Relaxed point defects in Mg3CdTe4 (P-4m2)

Each is one defect in a periodic cell, named by the atoms that it adds and removes. Nearby atoms may have rearranged, and its site needn't be the most stable one. Unless it was free, the lattice is the bulk crystal's, which may come from another functional.

Ti in place of one Cd atom (Cd5Mg18Te24Ti, charge -3, atomic moments summing to 1.1 μB), relaxed in r2SCAN+rVV10:
48
Lattice="-9.1421 4.571 0 -9.1421 -9.1421 0 4.571 0 12.8945" pbc="T T T"
Mg -13.76 -4.644 0.01
Mg -9.182 -0.042 0.049
Mg -9.178 -4.631 0.058
Te -4.511 -2.319 1.518
Te -9.162 2.321 1.492
Te -9.187 -6.923 1.637
Te -13.731 -2.343 1.577
Te -9.161 -2.333 1.635
Te -4.68 2.267 1.657
Mg -6.858 -6.853 3.222
Mg -6.786 -2.341 3.154
Mg -2.235 -2.342 3.238
Mg -11.519 -6.803 3.268
Mg -11.468 -2.477 3.272
Mg -7.029 2.276 3.367
Te -11.497 -0.134 4.707
Te -2.329 -0.014 4.745
Te -6.92 -4.579 4.761
Te -15.938 -4.514 4.828
Te -6.792 -0.14 4.765
Te -11.172 -4.648 4.922
Cd -9.16 1.529 5.352
Cd -13.555 -4.589 6.349
Ti -0.021 -0.393 6.34
Cd -4.602 -4.63 6.382
Cd -4.57 -0.055 6.47
Cd -8.155 -4.622 7.46
Te -9.331 -7.286 8.018
Te -9.159 -2.024 7.956
Te -4.543 -6.902 8.11
Te -4.661 2.274 8.116
Te -4.593 -2.357 8.152
Te -0.057 -2.473 8.296
Mg -6.993 -6.688 9.434
Mg -7.006 -2.355 9.608
Mg -11.313 -2.31 9.588
Mg -2.355 2.175 9.662
Mg -2.326 -2.349 9.773
Mg -6.924 2.308 9.76
Te -11.415 -4.619 11.212
Te 2.271 0.129 11.223
Te -6.883 -4.596 11.346
Te -6.831 -0.057 11.29
Te -2.333 -4.673 11.354
Te -2.325 -0.046 11.37
Mg -4.588 -9.115 12.792
Mg -9.124 -0.053 12.864
Mg 0.031 0.022 12.889

Ti in place of one Cd atom (Cd5Mg18Te24Ti, charge -1, atomic moments summing to 2 μB), relaxed in r2SCAN+rVV10:
48
Lattice="-9.1421 4.571 0 -9.1421 -9.1421 0 4.571 0 12.8945" pbc="T T T"
Mg -18.271 -4.57 0.005
Mg -9.153 -0.007 0.005
Mg -4.575 -0.005 0
Te -9.141 -6.848 1.586
Te -13.703 -2.287 1.594
Te -9.148 -2.291 1.603
Te -4.586 -2.294 1.598
Te -9.149 2.28 1.59
Te -4.583 2.285 1.589
Mg -11.431 -6.869 3.19
Mg -6.854 -6.879 3.196
Mg -11.426 -2.292 3.221
Mg -6.868 -2.29 3.217
Mg -2.293 -2.272 3.202
Mg -6.867 2.298 3.203
Te -16.057 -4.574 4.78
Te -11.399 -4.586 4.778
Te -6.869 -4.588 4.782
Te -11.415 0.006 4.786
Te -6.885 0.005 4.775
Te -2.231 0.004 4.766
Cd -13.74 -4.58 6.379
Cd -4.573 -4.57 6.429
Cd -4.542 0.016 6.375
Cd -9.138 -4.654 6.516
Ti -0.009 -0.014 6.47
Cd -9.142 0.069 6.517
Te -9.146 -6.945 8.146
Te -4.578 -6.865 8.098
Te -9.144 -2.291 8.082
Te -4.571 -2.273 8.092
Te -4.575 2.289 8.102
Te 0.001 -2.217 8.156
Mg -6.86 -6.869 9.692
Mg -11.424 -2.287 9.665
Mg -6.864 -2.287 9.665
Mg -2.292 -2.28 9.689
Mg -6.849 2.293 9.694
Mg -2.296 2.276 9.689
Te -11.427 -4.566 11.285
Te -6.853 -4.566 11.284
Te -2.288 -4.578 11.286
Te -6.853 -0.011 11.287
Te -2.3 -0.004 11.311
Te 2.297 -0.001 11.318
Mg -9.14 -4.573 12.884
Mg -4.572 -4.568 12.884
Mg -9.141 -0.004 12.885

Ti in place of one Cd atom (Cd11Mg36Te48Ti, charge +2), loosely relaxed in r2SCAN+rVV10:
96
Lattice="-9.1421 0 12.8945 -4.571 9.1421 -12.8945 -4.571 -9.1421 -12.8945" pbc="T T T"
Te -11.279 0.001 -20.876
Ti -9.141 0.004 -19.352
Te -9.14 -2.136 -17.832
Te -9.141 2.141 -17.831
Mg -11.467 -2.27 -16.072
Mg -6.813 -2.266 -16.072
Mg -11.468 2.273 -16.072
Mg -6.816 2.27 -16.073
Te -6.879 -4.561 -14.526
Te -15.984 0.001 -14.514
Te -11.41 0.002 -14.5
Te -6.88 0.002 -14.499
Te -6.88 4.563 -14.525
Mg -9.135 -4.577 -12.882
Mg -13.717 0.001 -12.908
Mg -9.144 0.002 -12.868
Mg -9.135 4.58 -12.881
Te -4.575 -6.866 -11.32
Te -13.734 -2.267 -11.285
Te -9.147 -2.291 -11.292
Te -4.578 -2.287 -11.306
Te -13.733 2.268 -11.285
Te -9.146 2.293 -11.291
Te -4.578 2.289 -11.306
Te -4.574 6.868 -11.322
Mg -6.83 -6.801 -9.727
Mg -16.027 -2.338 -9.737
Mg -11.435 -2.288 -9.705
Mg -6.856 -2.267 -9.709
Mg -16.026 2.341 -9.736
Mg -11.435 2.291 -9.705
Mg -6.854 2.273 -9.708
Mg -6.829 6.805 -9.728
Te -11.428 -4.57 -8.129
Te -6.877 -4.568 -8.112
Te -11.467 0.001 -8.119
Te -6.871 0.002 -8.104
Te -11.429 4.574 -8.129
Te -6.875 4.573 -8.11
Te -16.15 0.001 -7.988
Cd -13.692 -4.604 -6.458
Cd -4.571 -4.471 -6.541
Cd -4.569 0.002 -6.475
Cd -9.17 4.534 -6.451
Cd -4.569 4.475 -6.539
Cd -13.692 4.605 -6.457
Cd -9.17 -4.532 -6.45
Cd -13.644 0 -6.361
Cd -9.162 0 -6.448
Te -13.701 -6.869 -4.794
Te -9.126 -6.83 -4.799
Te -13.725 -2.313 -4.795
Te -9.153 -2.274 -4.78
Te -4.573 -2.294 -4.79
Te -13.727 2.313 -4.796
Te -9.155 2.276 -4.781
Te -4.575 2.297 -4.789
Te -9.126 6.832 -4.798
Te -13.699 6.871 -4.795
Mg -11.426 -6.853 -3.202
Mg -11.429 -2.286 -3.186
Mg -6.866 -2.281 -3.202
Mg -2.272 -2.281 -3.219
Mg -11.431 2.287 -3.188
Mg -6.869 2.285 -3.201
Mg -2.274 2.283 -3.218
Mg -11.425 6.855 -3.202
Te -11.427 -4.578 -1.603
Te -6.835 -4.585 -1.617
Te -11.439 0.001 -1.605
Te -6.857 0.001 -1.61
Te -2.286 0.001 -1.624
Te -11.427 4.579 -1.604
Te -6.837 4.589 -1.618
Mg -13.72 -4.554 -0.025
Mg -9.143 -4.582 -0.008
Mg -13.713 0.001 -0.006
Mg -9.146 0.001 -0.01
Mg -4.568 0.002 -0.024
Mg -13.72 4.556 -0.027
Mg -9.143 4.583 -0.009
Te -9.138 -2.293 1.584
Te -4.549 -2.261 1.616
Te -9.137 2.295 1.584
Te -4.549 2.265 1.616
Mg -11.427 -2.27 3.168
Mg -6.86 -2.289 3.181
Mg -11.427 2.274 3.168
Mg -6.86 2.293 3.181
Te -11.413 -4.568 4.773
Te -11.421 0.002 4.772
Te -6.821 0.002 4.765
Te -11.413 4.571 4.773
Cd -9.13 0.001 6.426
Cd -4.648 0 6.528
Mg -9.137 0.002 12.846

Ti in place of one Cd atom (Cd11Mg36Te48Ti, charge +1, atomic moments summing to 0.9 μB), relaxed in r2SCAN+rVV10:
96
Lattice="-9.1421 0 12.8945 -4.571 9.1421 -12.8945 -4.571 -9.1421 -12.8945" pbc="T T T"
Te -11.336 -0.001 -20.936
Ti -9.141 0.004 -19.342
Te -9.144 -2.197 -17.749
Te -9.14 2.203 -17.748
Mg -11.446 -2.278 -16.081
Mg -6.834 -2.278 -16.083
Mg -11.448 2.281 -16.081
Mg -6.836 2.282 -16.082
Te -6.868 -4.566 -14.509
Te -15.992 0.001 -14.5
Te -11.417 0.002 -14.5
Te -6.872 0.001 -14.501
Te -6.869 4.57 -14.508
Mg -9.136 -4.576 -12.884
Mg -4.577 -4.565 -12.902
Mg -13.712 0.001 -12.904
Mg -9.144 0.002 -12.883
Mg -4.575 0.001 -12.903
Mg -9.136 4.579 -12.883
Mg -4.577 4.567 -12.904
Te -4.575 -6.863 -11.3
Te -13.726 -2.27 -11.286
Te -9.15 -2.286 -11.295
Te -4.577 -2.284 -11.303
Te -13.724 2.272 -11.286
Te -9.148 2.289 -11.293
Te -4.576 2.286 -11.304
Te -4.574 6.865 -11.302
Mg -6.844 -6.83 -9.704
Mg -16.013 -2.306 -9.711
Mg -11.433 -2.285 -9.699
Mg -6.86 -2.271 -9.709
Mg -16.012 2.311 -9.712
Mg -11.433 2.29 -9.699
Mg -6.858 2.279 -9.707
Mg -6.843 6.833 -9.705
Te -11.426 -4.569 -8.116
Te -6.871 -4.561 -8.113
Te -11.451 0.002 -8.111
Te -6.864 0.003 -8.106
Te -11.427 4.573 -8.116
Te -6.867 4.567 -8.11
Te -16.089 0.005 -8.044
Cd -4.572 -4.52 -6.501
Cd -4.569 0.002 -6.463
Cd -4.568 4.525 -6.499
Cd -13.701 -4.588 -6.449
Cd -9.156 -4.55 -6.444
Cd -13.678 -0.001 -6.395
Cd -9.152 0.001 -6.442
Cd -13.702 4.589 -6.45
Cd -9.156 4.553 -6.444
Te -13.707 -6.863 -4.788
Te -9.139 -6.84 -4.785
Te -13.712 -2.301 -4.784
Te -9.145 -2.28 -4.778
Te -4.572 -2.294 -4.789
Te -13.715 2.302 -4.786
Te -9.147 2.282 -4.779
Te -4.573 2.297 -4.788
Te -9.138 6.843 -4.785
Te -13.706 6.864 -4.789
Mg -11.43 -6.853 -3.193
Mg -11.424 -2.288 -3.184
Mg -6.859 -2.284 -3.195
Mg -2.278 -2.281 -3.206
Mg -11.427 2.29 -3.186
Mg -6.861 2.287 -3.195
Mg -2.279 2.285 -3.206
Mg -11.429 6.856 -3.193
Te -11.428 -4.576 -1.592
Te -6.841 -4.58 -1.604
Te -11.434 0.001 -1.6
Te -6.853 0.001 -1.601
Te -2.286 0.001 -1.609
Te -11.427 4.577 -1.594
Te -6.844 4.582 -1.604
Mg -9.139 -4.582 -0.001
Mg -9.143 0.001 -0.006
Mg -4.568 0.001 -0.007
Mg -9.14 4.583 -0.001
Te -9.136 -2.29 1.59
Te -4.558 -2.271 1.614
Te -9.135 2.291 1.59
Te -4.558 2.273 1.613
Mg -11.426 -2.276 3.176
Mg -6.858 -2.287 3.191
Mg -11.425 2.28 3.176
Mg -6.857 2.291 3.192
Te -11.418 -4.564 4.776
Te -11.423 0.001 4.775
Te -6.831 0.002 4.78
Te -11.416 4.568 4.776
Cd -9.136 0 6.439
Cd -4.607 0.001 6.498
Mg -9.14 0.001 12.874

Ti in place of one Cd atom (Cd5Mg18Te24Ti, charge +2), relaxed in HSE06:
48
Lattice="-9.1421 4.571 0 -9.1421 -9.1421 0 4.571 0 12.8945" pbc="T T T"
Mg -13.708 -4.585 0.015
Mg -4.571 -4.571 0.034
Mg -4.58 0.007 0.045
Te -9.147 -6.876 1.558
Te -13.747 -2.309 1.619
Te -9.157 -2.29 1.577
Te -4.549 -2.274 1.635
Te -9.137 2.297 1.575
Te -4.573 2.289 1.663
Mg -11.389 -6.819 3.165
Mg -6.903 -6.81 3.159
Mg -11.438 -2.271 3.16
Mg -6.87 -2.304 3.157
Mg -2.247 -2.333 3.168
Mg -6.894 2.242 3.174
Te -11.497 -4.563 4.768
Te -6.852 -4.574 4.782
Te -11.429 -0.003 4.785
Te -6.786 -0.015 4.771
Te -16.177 -4.57 4.925
Te -2.117 -0.001 4.921
Cd -9.17 -4.467 6.337
Cd -9.111 -0.1 6.341
Cd -4.569 -4.573 6.443
Cd -13.68 -4.55 6.528
Cd -4.599 -0.035 6.528
Ti -0.008 0.001 6.472
Te -9.153 -6.976 7.952
Te 0.004 -2.164 7.955
Te -4.58 -6.838 8.125
Te -9.138 -2.285 8.116
Te -4.556 -2.314 8.133
Te -4.577 2.279 8.111
Mg -6.832 -6.883 9.722
Mg -11.43 -2.28 9.714
Mg -6.849 -2.292 9.717
Mg -2.312 -2.266 9.74
Mg -6.827 2.303 9.734
Mg -2.322 2.256 9.724
Te -11.394 -4.593 11.265
Te -6.882 -4.596 11.277
Te -2.257 -4.558 11.288
Te -6.886 0.011 11.279
Te -2.27 0.003 11.311
Te 2.25 -0.001 11.303
Mg -13.7 -4.582 12.838
Mg -4.573 -4.567 12.859
Mg -4.591 -0.005 12.876

Ti in place of one Cd atom (Cd5Mg18Te24Ti, charge +1, atomic moments summing to 0.9 μB), relaxed in HSE06:
48
Lattice="-9.1421 4.571 0 -9.1421 -9.1421 0 4.571 0 12.8945" pbc="T T T"
Mg -13.71 -4.589 0.005
Mg -4.567 -4.573 0.016
Mg -4.573 0.005 0.024
Te -9.145 -6.872 1.566
Te -13.741 -2.306 1.602
Te -9.15 -2.291 1.57
Te -4.546 -2.28 1.614
Te -9.136 2.291 1.576
Te -4.57 2.284 1.638
Mg -6.888 -6.851 3.177
Mg -11.401 -6.848 3.181
Mg -11.437 -2.283 3.157
Mg -6.861 -2.297 3.156
Mg -2.254 -2.301 3.185
Mg -6.879 2.266 3.186
Te -11.462 -4.566 4.761
Te -6.844 -4.574 4.761
Te -11.43 -0.008 4.765
Te -6.814 -0.016 4.765
Te -16.076 -4.585 4.877
Te -2.205 0.005 4.877
Cd -4.566 -4.576 6.436
Cd -9.149 -4.514 6.367
Cd -9.125 -0.064 6.372
Cd -13.688 -4.565 6.486
Cd -4.586 -0.024 6.488
Ti 0.001 -0.002 6.475
Te -9.157 -6.895 8
Te 0.017 -2.253 8.003
Te -4.567 -6.848 8.119
Te -9.135 -2.29 8.101
Te -4.56 -2.309 8.125
Te -4.571 2.278 8.116
Mg -6.849 -6.875 9.69
Mg -11.418 -2.285 9.7
Mg -6.854 -2.297 9.701
Mg -2.283 -2.279 9.704
Mg -6.845 2.292 9.709
Mg -2.296 2.264 9.702
Te -11.404 -4.59 11.27
Te -6.874 -4.595 11.275
Te -2.261 -4.563 11.283
Te -6.873 0.002 11.277
Te -2.268 -0.005 11.295
Te 2.263 0 11.287
Mg -13.705 -4.581 12.848
Mg -4.571 -4.574 12.859
Mg -4.579 -0.003 12.869

Ti in place of one Cd atom (Cd5Mg18Te24Ti, charge -1, atomic moments summing to 2 μB), relaxed in HSE06:
48
Lattice="-9.1421 4.571 0 -9.1421 -9.1421 0 4.571 0 12.8945" pbc="T T T"
Mg -18.275 -4.569 0.007
Mg -9.151 -0.006 0.005
Te -9.139 -6.85 1.587
Te -13.703 -2.284 1.588
Te -9.146 -2.291 1.6
Te -4.585 -2.296 1.591
Te -9.15 2.281 1.59
Te -4.58 2.286 1.58
Mg -11.431 -6.87 3.184
Mg -6.853 -6.882 3.194
Mg -11.428 -2.293 3.211
Mg -6.865 -2.29 3.209
Mg -2.296 -2.268 3.195
Mg -6.862 2.306 3.197
Te -16.049 -4.571 4.778
Te -11.401 -4.588 4.774
Te -6.866 -4.587 4.776
Te -11.419 0.007 4.775
Te -6.879 0.007 4.769
Te -2.247 0.006 4.758
Cd -13.742 -4.582 6.384
Cd -4.572 -4.572 6.432
Cd -4.544 0.017 6.383
Cd -9.138 -4.648 6.512
Ti -0.016 -0.025 6.477
Cd -9.143 0.065 6.509
Te -9.14 -6.935 8.143
Te -4.578 -6.868 8.105
Te -9.144 -2.288 8.092
Te -4.572 -2.273 8.1
Te -4.573 2.288 8.109
Te 0.004 -2.235 8.165
Mg -6.865 -6.871 9.695
Mg -11.425 -2.289 9.675
Mg -6.863 -2.285 9.676
Mg -2.288 -2.279 9.694
Mg -6.851 2.296 9.698
Mg -2.285 2.277 9.689
Te -11.432 -4.569 11.291
Te -6.85 -4.567 11.288
Te -2.293 -4.578 11.29
Te -6.851 -0.007 11.292
Te -2.3 -0.002 11.312
Te 2.296 -0.002 11.319
Mg -9.141 -4.571 12.882
Mg -4.573 -4.57 12.886
Mg -9.142 -0.004 12.881
Mg -0.003 -0.005 12.893

Ti in place of one Cd atom (Cd5Mg18Te24Ti, charge -2, atomic moments summing to 1.6 μB), relaxed in HSE06:
48
Lattice="-9.1421 4.571 0 -9.1421 -9.1421 0 4.571 0 12.8945" pbc="T T T"
Mg -18.235 -4.571 0.041
Mg -9.197 -0.017 0.047
Te -13.7 -2.291 1.541
Te -4.584 -2.292 1.541
Te -4.579 2.292 1.544
Te -9.127 -6.837 1.589
Te -9.156 -2.306 1.62
Te -9.148 2.279 1.614
Mg -11.444 -6.835 3.17
Mg -6.822 -6.847 3.182
Mg -11.449 -2.301 3.23
Mg -6.845 -2.292 3.211
Mg -2.322 -2.3 3.186
Mg -6.841 2.276 3.198
Te -16.028 -4.568 4.743
Te -2.275 0.007 4.713
Te -11.355 -4.593 4.776
Te -6.895 -4.585 4.764
Te -11.392 0.006 4.768
Te -6.917 0.002 4.763
Cd -13.702 -4.572 6.34
Cd -4.582 0.007 6.347
Cd -4.575 -4.57 6.359
Ti -0.027 0.004 6.402
Cd -9.113 -4.817 6.73
Cd -9.154 0.219 6.702
Te -9.148 -2.287 8.021
Te -4.565 -6.86 8.078
Te -4.579 -2.28 8.08
Te -4.58 2.288 8.084
Te -9.142 -7.195 8.3
Te 0.007 -1.983 8.262
Mg -11.383 -2.285 9.623
Mg -6.909 -2.284 9.617
Mg -6.817 -6.897 9.71
Mg -2.313 -2.25 9.698
Mg -2.328 2.244 9.713
Mg -6.831 2.321 9.715
Te -11.435 -4.567 11.269
Te -6.835 -4.562 11.259
Te -2.308 -4.576 11.263
Te -6.852 -0.014 11.27
Te -2.359 -0.007 11.365
Te 2.352 0 11.366
Mg -9.134 -4.573 12.841
Mg -9.152 -0.003 12.847
Mg -4.574 -4.561 12.88
Mg -0.003 0 12.857

Ti in place of one Cd atom (Cd5Mg18Te24Ti, charge -4, atomic moments summing to 1.6 μB), relaxed in HSE06:
48
Lattice="-9.1421 4.571 0 -9.1421 -9.1421 0 4.571 0 12.8945" pbc="T T T"
Mg -13.753 -4.661 0.014
Mg -9.221 -0.045 0.049
Mg -9.165 -4.621 0.106
Te -13.723 -2.342 1.548
Te -4.458 -2.299 1.481
Te -9.176 2.328 1.474
Te -9.187 -6.941 1.634
Te -9.17 -2.307 1.655
Te -4.707 2.259 1.666
Mg -6.741 -2.328 3.086
Mg -6.844 -6.848 3.191
Mg -11.531 -6.805 3.252
Mg -11.486 -2.463 3.276
Mg -2.211 -2.337 3.259
Mg -7.082 2.277 3.389
Te -6.925 -4.553 4.645
Te -6.764 -0.15 4.733
Te -11.593 -0.125 4.709
Te -2.313 -0.001 4.739
Te -15.936 -4.505 4.812
Te -11.196 -4.651 4.888
Cd -9.191 1.452 5.366
Cd -4.718 -4.663 6.444
Cd -13.552 -4.597 6.357
Ti -0.012 -0.426 6.369
Cd -4.549 -0.054 6.46
Cd -7.887 -4.553 7.569
Te -9.382 -7.353 8.045
Te -9.182 -1.959 7.969
Te -4.501 -6.95 8.142
Te -4.68 2.268 8.126
Te -4.587 -2.336 8.165
Te -0.065 -2.499 8.322
Mg -7.014 -6.557 9.335
Mg -7.039 -2.444 9.58
Mg -11.271 -2.316 9.599
Mg -2.365 2.135 9.66
Mg -2.33 -2.331 9.786
Mg -6.937 2.323 9.783
Te -11.412 -4.64 11.22
Te 2.272 0.173 11.191
Te -6.834 -0.08 11.26
Te -2.341 -4.663 11.375
Te -6.854 -4.607 11.428
Te -2.345 -0.055 11.417
Mg -4.603 -9.112 12.764
Mg -9.111 -0.045 12.845
Mg 0.052 0.043 12.867

Ti in place of one Cd atom (Cd5Mg18Te24Ti, charge -3, atomic moments summing to 1.2 μB), loosely relaxed in HSE06:
48
Lattice="-9.1421 4.571 0 -9.1421 -9.1421 0 4.571 0 12.8945" pbc="T T T"
Mg -13.759 -4.646 0.004
Mg -9.18 -4.633 0.049
Mg -9.183 -0.045 0.049
Mg -4.545 0.018 -0.001
Te -4.509 -2.32 1.52
Te -9.167 2.317 1.487
Te -9.188 -6.917 1.633
Te -13.731 -2.343 1.564
Te -9.161 -2.339 1.626
Te -4.681 2.268 1.648
Mg -6.786 -2.343 3.145
Mg -6.854 -6.857 3.209
Mg -2.231 -2.338 3.237
Mg -11.523 -6.804 3.258
Mg -11.471 -2.477 3.255
Mg -7.033 2.274 3.357
Te -11.515 -0.138 4.689
Te -6.781 -0.14 4.748
Te -2.326 -0.009 4.741
Te -6.907 -4.584 4.75
Te -15.93 -4.515 4.813
Te -11.189 -4.646 4.904
Cd -9.165 1.516 5.353
Cd -13.556 -4.585 6.352
Cd -4.598 -4.628 6.39
Ti -0.011 -0.373 6.352
Cd -4.568 -0.05 6.463
Cd -8.179 -4.621 7.424
Te -9.319 -7.245 8.044
Te -9.158 -2.051 7.986
Te -4.542 -6.901 8.118
Te -4.651 2.274 8.123
Te -4.596 -2.352 8.157
Te -0.053 -2.46 8.31
Mg -6.982 -6.71 9.461
Mg -7.002 -2.35 9.618
Mg -11.316 -2.317 9.605
Mg -2.355 2.177 9.677
Mg -2.325 -2.345 9.778
Mg -6.918 2.307 9.768
Te -11.422 -4.619 11.223
Te 2.271 0.119 11.238
Te -6.885 -4.598 11.336
Te -6.832 -0.056 11.293
Te -2.333 -4.67 11.354
Te -2.329 -0.047 11.376
Mg -4.59 -9.116 12.801
Mg -9.125 -0.049 12.864

Rh in place of one Mg atom (Cd6Mg17RhTe24, charge +1, atomic moments summing to 1.5 μB), relaxed in r2SCAN+rVV10:
48
Lattice="-9.1421 4.571 0 -9.1421 -9.1421 0 4.571 0 12.8945" pbc="T T T"
Mg -9.087 -4.608 0.006
Mg -13.762 -4.53 0.037
Mg -9.133 -0.037 0.003
Te -9.184 -2.33 1.615
Te -4.574 -2.25 1.593
Te -9.143 2.26 1.599
Te -4.539 2.328 1.628
Te -9.029 -6.939 1.656
Te -13.848 -2.171 1.664
Mg -6.863 -2.339 3.149
Mg -11.393 -6.871 3.229
Rh -6.866 -6.857 3.185
Mg -11.468 -2.257 3.228
Mg -2.288 -2.276 3.193
Mg -6.859 2.345 3.165
Te -6.774 -4.779 4.744
Te -6.857 -0.003 4.738
Te -11.438 -4.563 4.773
Te -16.064 -4.365 4.76
Te -11.407 0.02 4.794
Te -2.292 -0.007 4.796
Cd -9.137 -4.652 6.412
Cd -13.723 -4.514 6.442
Cd -9.111 -0.016 6.44
Cd -4.598 0.002 6.424
Cd -4.495 -4.598 6.495
Cd -0.061 0.007 6.501
Te -9.083 -2.338 8.051
Te -4.591 -2.281 8.089
Te 0.022 -2.301 8.102
Te -4.614 2.309 8.061
Te -9.145 -6.86 8.15
Te -4.574 -6.857 8.159
Mg -6.867 -6.831 9.749
Mg -11.371 -2.304 9.653
Mg -6.845 -2.309 9.717
Mg -2.289 -2.275 9.662
Mg -6.854 2.295 9.715
Mg -2.331 2.292 9.672
Te -2.284 -4.578 11.241
Te -11.418 -4.569 11.275
Te -6.848 -0.01 11.297
Te -2.3 0.004 11.272
Te 2.277 0.011 11.32
Te -6.862 -4.561 11.38
Mg -0.017 -4.487 12.84
Mg -0.027 0.047 12.892
Mg -4.554 4.507 12.856

Rh in place of one Mg atom (Cd6Mg17RhTe24, charge +3), loosely relaxed in r2SCAN+rVV10:
48
Lattice="-9.1421 4.571 0 -9.1421 -9.1421 0 4.571 0 12.8945" pbc="T T T"
Te -9.227 -2.29 1.597
Te -4.591 -2.287 1.598
Te -9.134 2.269 1.603
Te -4.501 2.265 1.594
Te -8.972 -6.871 1.722
Te -13.92 -2.266 1.743
Mg -6.9 -2.236 3.089
Mg -6.822 2.255 3.092
Rh -6.876 -6.85 3.199
Mg -2.29 -2.285 3.164
Mg -11.431 -6.89 3.27
Mg -11.429 -2.257 3.283
Te -6.857 -4.785 4.667
Te -15.976 -4.35 4.659
Te -11.444 -4.575 4.765
Te -11.432 0.031 4.782
Te -6.852 0.007 4.76
Te -2.266 -0.031 4.778
Cd -9.122 0.013 6.433
Cd -4.576 -0.004 6.418
Cd -9.212 -4.632 6.467
Cd -4.488 -4.608 6.483
Cd -13.65 -4.534 6.504
Cd -0.08 0.034 6.493
Te -9.078 -2.314 8.032
Te -9.115 -6.859 8.132
Te -4.605 -6.85 8.132
Te -4.609 -2.296 8.054
Te 0.061 -2.268 8.073
Te -4.612 2.289 8.059
Mg -11.374 -2.299 9.617
Mg -2.28 -2.273 9.609
Mg -6.842 -2.312 9.713
Mg -6.845 2.288 9.747
Mg -2.32 2.287 9.662
Mg -6.862 -6.844 9.774
Te -11.413 -4.555 11.247
Te -2.293 -4.579 11.202
Te -2.31 -0.007 11.237
Te -6.886 -0.034 11.315
Te -6.858 -4.562 11.386
Te 2.309 0.016 11.352
Mg -0.069 -4.483 12.83
Mg -9.198 -4.639 12.883
Mg -4.498 -4.514 12.856
Mg -4.569 -0.003 12.862
Mg -0.036 -0.019 12.853
Mg -4.505 4.484 12.858

Rh in place of one Mg atom (Cd6Mg17RhTe24, charge -1, atomic moments summing to 1.6 μB), relaxed in r2SCAN+rVV10:
48
Lattice="-9.1421 4.571 0 -9.1421 -9.1421 0 4.571 0 12.8945" pbc="T T T"
Mg -13.706 -4.525 0.049
Mg -13.702 -0.036 0.038
Mg -9.135 -0.007 0.003
Mg -4.588 0.007 0
Mg -9.144 -9.082 0.075
Mg -9.134 -4.635 0.065
Te -9.08 -2.291 1.596
Te -4.569 -2.283 1.6
Te -9.155 2.28 1.602
Te -4.63 2.288 1.601
Te -9.211 -6.857 1.726
Te -13.6 -2.276 1.659
Rh -6.82 -6.855 2.952
Mg -11.511 -6.84 3.236
Mg -6.831 -2.353 3.241
Mg -11.343 -2.29 3.223
Mg -2.291 -2.282 3.213
Mg -6.889 2.356 3.24
Te -6.867 -4.76 4.641
Te -16.016 -4.381 4.641
Te -11.437 -4.56 4.831
Te -11.42 0.007 4.811
Te -6.865 0.002 4.782
Te -2.303 -0.003 4.813
Cd -9.06 -4.604 6.383
Cd -4.667 -4.61 6.364
Cd -13.817 -4.533 6.374
Cd 0.077 0.026 6.382
Cd -9.136 -0.002 6.47
Cd -4.591 -0.006 6.464
Te -9.147 -6.856 8.127
Te -4.575 -6.853 8.12
Te -9.12 -2.315 8.106
Te -4.583 -2.324 8.089
Te 0.014 -2.262 8.106
Te -4.59 2.316 8.09
Mg -6.86 -6.849 9.707
Mg -11.419 -2.293 9.688
Mg -6.845 -2.298 9.71
Mg -2.291 -2.309 9.678
Mg -6.851 2.298 9.707
Mg -2.304 2.317 9.691
Te -11.433 -4.556 11.33
Te -6.847 -4.575 11.326
Te -2.283 -4.585 11.311
Te -6.852 0.002 11.295
Te -2.295 -0.001 11.265
Te 2.293 0.009 11.322

Rh in place of one Mg atom (Cd6Mg17RhTe24, charge -3), relaxed in r2SCAN+rVV10:
48
Lattice="-9.1421 4.571 0 -9.1421 -9.1421 0 4.571 0 12.8945" pbc="T T T"
Mg -9.146 -4.501 0.093
Te -9.145 -2.045 1.429
Te -9.127 -6.836 1.518
Te -13.698 -2.303 1.648
Te -4.587 -2.338 1.616
Te -4.558 2.261 1.628
Te -9.128 2.453 1.664
Mg -11.32 -6.844 3.13
Mg -6.949 -6.841 3.144
Mg -6.966 -2.297 3.113
Mg -11.321 -2.236 3.129
Mg -2.244 -2.306 3.16
Mg -6.873 2.301 3.181
Te -11.42 -4.535 4.734
Te -6.854 -0.034 4.749
Te -6.893 -4.562 4.792
Te -16.046 -4.537 4.807
Te -11.379 0.007 4.825
Te -2.205 -0.008 4.769
Cd -4.528 -0.068 6.348
Cd -13.719 -4.552 6.397
Cd -4.572 -4.62 6.417
Cd -9.188 -4.688 6.498
Cd -9.075 0.099 6.525
Cd -0.001 0.023 6.616
Te -4.565 2.232 7.946
Te -4.623 -6.877 8.13
Te -9.177 -2.302 8.067
Te -4.518 -2.324 8.093
Te -9.393 -6.841 8.281
Te 0.274 -2.273 8.256
Mg -6.871 -2.388 9.632
Mg -2.144 -2.352 9.611
Mg -6.983 -6.925 9.686
Mg -11.447 -2.357 9.736
Mg -6.283 2.344 10.163
Mg -2.878 2.355 10.178
Te -6.966 -0.157 11.229
Te -2.216 -0.14 11.248
Te -6.829 -4.603 11.285
Te -2.316 -4.579 11.275
Te 2.346 0.13 11.44
Te -11.483 -4.446 11.477
Rh -4.594 3.335 12.041
Mg -4.593 0.666 12.49
Mg -9.142 -4.599 12.868
Mg -9.18 -0.05 12.883
Mg 0.032 -0.038 12.873
